Relaxed crystal structures

Na3N (P6/mmm), relaxed in r2SCAN:
{"group": "P6/mmm", "cell": {"a": 4.407, "c": 4.726}, "sites": [["Na", "1a", 0, 0, 0], ["Na", "2d", "1/3", "2/3", 0.5], ["N", "1b", 0, 0, 0.5]]}

Na2AgBi (R3m), relaxed in r2SCAN:
{"group": "R3m", "cell": {"a": 5.02, "c": 14.29}, "sites": [["Bi", "3a", 0, 0, 0], ["Na", "3a", 0, 0, 0.231], ["Na", "3a", 0, 0, 0.458], ["Ag", "3a", 0, 0, 0.6831]]}

Na5AgBiAs (P-6m2), relaxed in r2SCAN:
{"group": "P-6m2", "cell": {"a": 5.036, "c": 9.387}, "sites": [["Ag", "1a", 0, 0, 0], ["Bi", "1c", "1/3", "2/3", 0], ["Na", "1b", 0, 0, 0.5], ["As", "1f", "2/3", "1/3", 0.5], ["Na", "2i", "2/3", "1/3", 0.1765], ["Na", "2h", "1/3", "2/3", 0.343]]}

Na5AgBi2 (P-6m2), relaxed in r2SCAN:
{"group": "P-6m2", "cell": {"a": 5.21, "c": 9.724}, "sites": [["Ag", "1a", 0, 0, 0], ["Bi", "1c", "1/3", "2/3", 0], ["Na", "1b", 0, 0, 0.5], ["Bi", "1f", "2/3", "1/3", 0.5], ["Na", "2i", "2/3", "1/3", 0.1654], ["Na", "2h", "1/3", "2/3", 0.3357]]}

Na4LiAgBi2 (P-6m2), relaxed in r2SCAN:
{"group": "P-6m2", "cell": {"a": 5.051, "c": 9.808}, "sites": [["Ag", "1a", 0, 0, 0], ["Bi", "1c", "1/3", "2/3", 0], ["Li", "1b", 0, 0, 0.5], ["Bi", "1f", "2/3", "1/3", 0.5], ["Na", "2i", "2/3", "1/3", 0.1647], ["Na", "2h", "1/3", "2/3", 0.3377]]}

Na4LiAuBi2 (P-6m2), relaxed in r2SCAN:
{"group": "P-6m2", "cell": {"a": 5.007, "c": 9.834}, "sites": [["Au", "1a", 0, 0, 0], ["Bi", "1c", "1/3", "2/3", 0], ["Li", "1b", 0, 0, 0.5], ["Bi", "1f", "2/3", "1/3", 0.5], ["Na", "2i", "2/3", "1/3", 0.164], ["Na", "2h", "1/3", "2/3", 0.3386]]}
